Relaxed surfaces of Zr2Al3C4 (P63/mmc)

Miller indices refer to the conventional cell with roughly a = 3.3 Å, c = 22.2 Å. A slab's termination, or an adsorbate's site, needn't be the most stable one. Unless it was free, the lattice is the bulk crystal's, which may come from another functional.

A (0001) slab with AlC beyond the crystal's formula (Al7C9Zr4), relaxed in r2SCAN:
20
Lattice="3.3486 0 0 -1.6743 2.9 0 0 0 37.2276" pbc="T T F"
Al 1.674 0.967 7.239
C 0 0 7.437
Al 0 0 9.395
C 1.674 0.967 10.295
Zr 0 1.933 11.692
C 0 0 13.072
Zr 1.674 0.967 14.354
C 0 1.933 15.917
Al 0 0 16.607
C 0 0 18.614
Al 0 1.933 18.614
Al 0 0 20.621
C 0 1.933 21.311
Zr 1.674 0.967 22.873
C 0 0 24.156
Zr 0 1.933 25.536
C 1.674 0.967 26.933
Al 0 0 27.832
C 0 0 29.791
Al 1.674 0.967 29.988

A (0001) slab with Al2C3Zr2 beyond the crystal's formula (Al8C11Zr6), relaxed in r2SCAN:
25
Lattice="3.3486 0 0 -1.6743 2.9 0 0 0 44.328" pbc="T T F"
Al 0 0 7.562
C 1.674 0.967 8.062
Zr 0 1.933 9.793
C 0 0 11.053
Zr 1.674 0.967 12.342
C 0 1.933 13.937
Al 0 0 14.582
Al 0 1.933 16.531
C 0 0 16.599
Al 0 0 18.596
C 0 1.933 19.32
Zr 1.674 0.967 20.851
C 0 0 22.164
Zr 0 1.933 23.477
C 1.674 0.967 25.008
Al 0 0 25.732
C 0 0 27.729
Al 1.674 0.967 27.797
Al 0 0 29.746
C 1.674 0.967 30.391
Zr 0 1.933 31.986
C 0 0 33.275
Zr 1.674 0.967 34.535
C 0 1.933 36.266
Al 0 0 36.766

A (0001) slab with Al3C beyond the crystal's formula (Al9C9Zr4), relaxed in r2SCAN:
22
Lattice="3.3486 0 0 -1.6743 2.9 0 0 0 41.2411" pbc="T T F"
Al 0 0 7.423
C 0 0 9.492
Al 0 1.933 9.537
Al 0 0 11.516
C 0 1.933 12.19
Zr 1.674 0.967 13.765
C 0 0 15.064
Zr 0 1.933 16.368
C 1.674 0.967 17.928
Al 0 0 18.614
C 0 0 20.621
Al 1.674 0.967 20.621
Al 0 0 22.627
C 1.674 0.967 23.313
Zr 0 1.933 24.873
C 0 0 26.178
Zr 1.674 0.967 27.476
C 0 1.933 29.051
Al 0 0 29.725
C 0 0 31.749
Al 0 1.933 31.704
Al 0 0 33.818
